Relaxed structures: Cmcm TiSi2(001) on Fm-3m TaN(100)

4 cells of TiSi2(001) on 10 of TaN(100), with [100] along [01-3]; the film is strained by +2.8% and −1.5% in the plane and +0.2% along its normal. The learned potential PET-MAD placed the film on the substrate, for up to three pairs of terminations. DFT then relaxed up to 6 Å on each side of the interface, with the rest of the substrate held and the rest of the film rigid, and the same atoms of each slab alone.

The interface (60 N, 56 Si, 60 Ta and 28 Ti atoms), relaxed in r2SCAN+rVV10:
204
Lattice="3.1032 6.2063 0 -12.4126 6.2063 0 0 0 38.4" pbc="T T F"
N -3.381 3.003 6.978
N -0.277 3.003 6.978
N -9.587 6.106 6.978
N -6.484 6.106 6.978
N -3.381 6.106 6.978
N -0.277 6.106 6.978
N 2.826 6.106 6.978
N -9.587 9.209 6.978
N -6.484 9.209 6.978
N -3.381 9.209 6.978
Ta -1.831 1.448 7.339
Ta -8.037 4.551 7.339
Ta -4.934 4.551 7.339
Ta -1.831 4.551 7.339
Ta 1.273 4.551 7.339
Ta -11.14 7.654 7.339
Ta -8.037 7.654 7.339
Ta -4.934 7.654 7.339
Ta -1.831 7.654 7.339
Ta -8.037 10.757 7.339
Ta -3.341 3.025 9.265
Ta -0.238 3.025 9.265
Ta -9.547 6.128 9.265
Ta -6.444 6.128 9.265
Ta -3.341 6.128 9.265
Ta -0.238 6.128 9.265
Ta 2.865 6.128 9.265
Ta -9.547 9.231 9.265
Ta -6.444 9.231 9.265
Ta -3.341 9.231 9.265
N -1.789 1.476 9.516
N -7.995 4.58 9.516
N -4.892 4.58 9.516
N -1.789 4.579 9.516
N 1.314 4.579 9.516
N -11.098 7.683 9.516
N -7.995 7.683 9.516
N -4.892 7.683 9.516
N -1.789 7.683 9.516
N -7.995 10.786 9.516
N -3.404 3.011 11.52
N -0.301 3.011 11.52
N -9.61 6.114 11.52
N -6.507 6.114 11.52
N -3.404 6.114 11.52
N -0.301 6.114 11.52
N 2.802 6.114 11.52
N -9.61 9.217 11.52
N -6.507 9.217 11.52
N -3.404 9.217 11.52
Ta -1.844 1.462 11.731
Ta -8.05 4.565 11.731
Ta -4.947 4.565 11.731
Ta -1.844 4.565 11.731
Ta 1.259 4.565 11.731
Ta -11.154 7.668 11.731
Ta -8.05 7.668 11.731
Ta -4.947 7.668 11.731
Ta -1.844 7.668 11.731
Ta -8.05 10.771 11.731
Ta -3.273 3.028 13.717
Ta -0.274 3.077 13.716
Ta -6.299 5.981 13.722
Ta -3.35 5.98 13.73
Ta -0.233 6.146 13.732
Ta 2.932 6.217 13.697
N -8.121 4.778 13.819
Ta -9.621 6.349 13.752
N -7.807 7.609 13.846
N -1.873 7.701 13.811
Ta -9.47 9.152 13.782
Ta -6.33 9.23 13.751
Ta -3.483 9.292 13.781
N 1.399 4.596 13.874
N -7.96 10.816 13.941
N -4.841 7.567 14.028
N -1.78 1.464 14.07
N -4.854 4.422 14.113
N -1.735 4.582 14.129
N -11.188 7.825 14.095
Ta -7.938 4.487 15.904
N -9.541 6.101 15.929
N 2.906 6.107 15.943
Ta -1.744 7.587 15.93
N -3.358 2.958 16.024
Ta 1.271 4.724 16.044
N -6.475 6.072 15.989
N -3.34 6.128 15.988
N -0.233 6.151 15.964
Ta -8.093 7.718 15.952
N -6.45 9.215 16.016
N -3.301 9.219 16.02
N -9.639 9.255 16.03
N -0.169 3.106 16.08
Ta -7.979 10.739 16.19
Ta -1.687 1.539 16.293
Ta -11.119 7.647 16.319
Ta -4.966 7.617 16.294
Ta -1.869 4.503 16.366
Ta -4.815 4.603 16.377
N -1.974 7.766 17.938
N -8.09 4.59 17.992
N -7.957 7.537 18.032
N 1.445 4.608 18.059
Ta -9.65 6.158 18.239
Ta -0.287 0.178 18.287
N -2.103 1.405 18.312
N -1.257 4.941 18.277
Ta -6.353 5.985 18.333
Ta -3.737 9.06 18.343
Ta -6.506 9.189 18.349
Ta -9.279 9.316 18.287
Ta -3.535 2.936 18.382
Ta -0.238 3.098 18.387
Ta -3.008 6.046 18.396
N -8.014 10.945 18.371
N -5.215 4.252 18.518
N -10.953 7.887 18.484
N -4.914 7.384 18.565
Ta 0.066 6.07 19.276
Si -1.067 1.317 20.601
Si -3.065 4.37 20.625
Ti -10.819 8.028 20.571
Ti -5.611 3.76 20.71
Si -1.626 7.466 20.652
Si -8.209 8.867 20.726
Si -5.198 9.456 20.693
Si 0.473 4.19 20.794
Si -9.673 5.686 20.828
Si -6.872 6.18 20.835
Ti -4.178 6.867 20.767
Ti -9.375 11.274 20.854
Si -3.785 2.729 22.427
Si -2.241 5.824 22.437
Ti 0.384 6.432 22.388
Si 0.154 0.744 22.527
Ti -1.179 3.276 22.478
Si -5.367 5.47 22.533
Si -9.123 7.334 22.504
Si -3.842 8.621 22.509
Si -7.564 10.414 22.497
Si 1.803 3.698 22.564
Ti -6.525 7.991 22.592
Ti -8.08 4.879 22.662
Si 0.257 4.545 24.24
Si -1.322 1.45 24.265
Ti -5.542 3.599 24.309
Si -2.943 4.228 24.256
Si -9.909 5.779 24.317
Si -6.736 6.148 24.342
Ti -3.988 6.713 24.302
Si -1.388 7.336 24.251
Ti -10.961 8.213 24.349
Si -8.348 8.868 24.31
Si -5.19 9.232 24.341
Ti -9.398 11.329 24.297
Si 0.095 0.777 26.084
Si -3.731 2.677 26.083
Ti -1.142 3.322 26.084
Si 1.647 3.88 26.084
Ti -8.124 4.873 26.084
Si -5.335 5.432 26.084
Si -2.179 5.78 26.083
Ti 0.41 6.425 26.084
Si -9.161 7.332 26.083
Ti -6.573 7.976 26.084
Si -3.784 8.535 26.084
Si -7.61 10.435 26.083
Si -1.368 1.496 27.844
Ti -5.512 3.574 27.814
Si -2.932 4.22 27.845
Si 0.183 4.6 27.844
Si -9.914 5.772 27.845
Si -6.799 6.151 27.844
Ti -3.96 6.677 27.814
Si -1.381 7.323 27.845
Ti -10.942 8.229 27.814
Si -8.363 8.875 27.845
Si -5.247 9.254 27.844
Ti -9.391 11.332 27.814
Si 0.078 0.778 29.585
Ti -1.118 3.311 29.648
Si 1.63 3.881 29.585
Ti -8.1 4.863 29.648
Si -5.352 5.432 29.585
Ti 0.433 6.415 29.648
Ti -6.549 7.966 29.648
Si -3.8 8.536 29.585
Si -3.726 2.68 29.666
Si -2.175 5.783 29.666
Si -9.157 7.335 29.666
Si -7.605 10.438 29.666
Ti -5.537 3.585 31.294
Ti -3.986 6.689 31.294
Ti -10.968 8.24 31.294
Ti -9.416 11.343 31.294
Si -2.95 4.232 31.379
Si -9.932 5.783 31.379
Si -1.398 7.335 31.379
Si -8.38 8.886 31.379
Si -1.113 1.372 31.525
Si 0.438 4.475 31.525
Si -6.544 6.027 31.525
Si -4.992 9.13 31.525

The slab of Fm-3m TaN(100) alone (60 N and 60 Ta atoms), relaxed in r2SCAN+rVV10:
120
Lattice="3.1032 6.2063 0 -12.4126 6.2063 0 0 0 25.6" pbc="T T F"
N -3.381 3.003 7.027
N -0.277 3.003 7.027
N -9.587 6.106 7.027
N -6.484 6.106 7.027
N -3.381 6.106 7.027
N -0.277 6.106 7.027
N 2.826 6.106 7.027
N -9.587 9.209 7.027
N -6.484 9.209 7.027
N -3.381 9.209 7.027
Ta -1.831 1.448 7.388
Ta -8.037 4.551 7.388
Ta -4.934 4.551 7.388
Ta -1.831 4.551 7.388
Ta 1.273 4.551 7.388
Ta -11.14 7.654 7.388
Ta -8.037 7.654 7.388
Ta -4.934 7.654 7.388
Ta -1.831 7.654 7.388
Ta -8.037 10.757 7.388
Ta -3.341 3.025 9.314
Ta -0.238 3.025 9.314
Ta -9.547 6.128 9.314
Ta -6.444 6.128 9.314
Ta -3.341 6.128 9.314
Ta -0.238 6.128 9.314
Ta 2.865 6.128 9.314
Ta -9.547 9.231 9.314
Ta -6.444 9.231 9.314
Ta -3.341 9.231 9.314
N -1.789 1.476 9.565
N -7.995 4.58 9.565
N -4.892 4.58 9.565
N -1.789 4.579 9.565
N 1.314 4.579 9.565
N -11.098 7.683 9.565
N -7.995 7.683 9.565
N -4.892 7.683 9.565
N -1.789 7.683 9.565
N -7.995 10.786 9.565
N -3.404 3.011 11.568
N -0.301 3.011 11.568
N -9.61 6.114 11.568
N -6.507 6.114 11.568
N -3.404 6.114 11.568
N -0.301 6.114 11.568
N 2.802 6.114 11.568
N -9.61 9.217 11.568
N -6.507 9.217 11.568
N -3.404 9.217 11.568
Ta -1.844 1.462 11.78
Ta -8.05 4.565 11.78
Ta -4.947 4.565 11.78
Ta -1.844 4.565 11.78
Ta 1.259 4.565 11.78
Ta -11.154 7.668 11.78
Ta -8.05 7.668 11.78
Ta -4.947 7.668 11.78
Ta -1.844 7.668 11.78
Ta -8.05 10.771 11.78
Ta -6.15 3.124 13.749
Ta -3.051 3.139 13.739
Ta -6.152 6.232 13.739
Ta 0.057 6.225 13.745
Ta -12.364 6.255 13.743
Ta -3.055 6.251 13.75
Ta -9.253 9.325 13.743
Ta -6.159 9.356 13.746
Ta 0.05 3.138 13.752
Ta -9.256 6.236 13.752
N -1.518 1.583 14.047
N -4.614 4.684 14.046
N 1.602 4.683 14.043
N -7.71 7.786 14.048
N -7.728 10.893 14.042
N -7.712 4.682 14.054
N -1.518 4.686 14.052
N -10.822 7.786 14.062
N -4.626 7.79 14.05
N -1.502 7.785 14.053
N -0.055 0.039 16.017
N -3.154 3.11 16.009
N -0.045 3.102 16.032
N -0.034 6.133 16.023
N -9.355 6.176 16.034
N -6.252 6.172 16.008
N -3.154 6.228 16.032
N -9.347 9.24 16.013
N -6.263 9.35 16.023
N -3.143 9.253 16.029
Ta -1.646 1.539 16.236
Ta -4.709 4.641 16.235
Ta 1.571 4.641 16.235
Ta -7.764 7.746 16.239
Ta -4.761 7.747 16.244
Ta -1.541 7.744 16.246
Ta -7.879 10.845 16.233
Ta -7.776 4.641 16.252
Ta -1.631 4.643 16.252
Ta -10.907 7.75 16.259
Ta -6.217 3.113 18.178
Ta -3.084 3.138 18.179
Ta 0.029 3.119 18.175
Ta -9.307 6.239 18.176
Ta -6.21 6.225 18.179
Ta -3.062 6.25 18.178
Ta -0.035 6.223 18.178
Ta -12.362 6.265 18.18
Ta -9.341 9.303 18.18
Ta -6.149 9.345 18.177
N -1.554 1.56 18.539
N -4.648 4.681 18.538
N 1.558 4.702 18.541
N -7.746 7.798 18.55
N -7.755 10.858 18.526
N -7.752 4.69 18.597
N -1.544 4.662 18.59
N -10.853 7.778 18.631
N -4.651 7.758 18.575
N -1.542 7.803 18.591

The strained slab of Cmcm TiSi2(001) alone (56 Si and 28 Ti atoms), relaxed in r2SCAN+rVV10:
84
Lattice="3.1032 6.2063 0 -12.4126 6.2063 0 0 0 24" pbc="T T F"
Si -1.308 1.36 6.553
Si 0.244 4.464 6.553
Si -6.738 6.015 6.553
Si -5.187 9.118 6.553
Si -3.16 4.225 6.664
Si -10.142 5.777 6.664
Si -1.608 7.328 6.664
Si -8.59 8.88 6.664
Ti -5.76 3.587 6.761
Ti -4.208 6.69 6.761
Ti -11.19 8.242 6.76
Ti -9.639 11.345 6.76
Si -3.92 2.666 8.367
Ti -1.298 3.295 8.391
Ti -8.281 4.846 8.391
Si -2.369 5.769 8.367
Ti 0.253 6.398 8.391
Si -9.351 7.321 8.367
Ti -6.729 7.949 8.391
Si -7.799 10.424 8.367
Si -0.109 0.762 8.47
Si 1.442 3.865 8.469
Si -5.54 5.417 8.47
Si -3.988 8.52 8.47
Si -1.528 1.468 10.214
Ti -5.727 3.572 10.236
Si -3.129 4.209 10.202
Si 0.024 4.572 10.214
Si -10.111 5.761 10.202
Si -6.958 6.123 10.214
Ti -4.175 6.675 10.236
Si -1.577 7.312 10.202
Ti -11.157 8.227 10.236
Si -8.559 8.864 10.202
Si -5.407 9.226 10.214
Ti -9.605 11.33 10.236
Si -0.108 0.769 12.002
Si -3.934 2.669 12.002
Ti -1.345 3.314 12.002
Si 1.444 3.872 12.002
Ti -8.327 4.865 12.002
Si -5.538 5.424 12.002
Si -2.382 5.772 12.002
Ti 0.206 6.417 12.002
Si -9.365 7.324 12.002
Ti -6.776 7.968 12.002
Si -3.987 8.527 12.002
Si -7.813 10.427 12.002
Ti -5.715 3.566 13.733
Ti -4.163 6.67 13.733
Ti -11.146 8.221 13.733
Ti -9.594 11.324 13.733
Si -1.571 1.488 13.762
Si -3.135 4.212 13.764
Si -0.02 4.592 13.762
Si -10.118 5.764 13.764
Si -7.002 6.143 13.762
Si -1.584 7.315 13.764
Si -8.566 8.867 13.764
Si -5.45 9.246 13.762
Si -0.125 0.77 15.503
Si 1.427 3.873 15.503
Si -5.555 5.425 15.503
Si -4.004 8.528 15.503
Si -3.929 2.672 15.585
Ti -1.321 3.303 15.566
Ti -8.304 4.855 15.566
Si -2.378 5.775 15.585
Ti 0.23 6.407 15.566
Si -9.36 7.327 15.585
Ti -6.752 7.958 15.566
Si -7.808 10.43 15.585
Ti -5.74 3.577 17.213
Ti -4.189 6.681 17.213
Ti -11.171 8.232 17.213
Ti -9.62 11.335 17.213
Si -3.153 4.224 17.297
Si -10.135 5.775 17.297
Si -1.601 7.327 17.297
Si -8.583 8.879 17.297
Si -1.317 1.364 17.444
Si 0.235 4.467 17.444
Si -6.747 6.019 17.444
Si -5.196 9.122 17.444
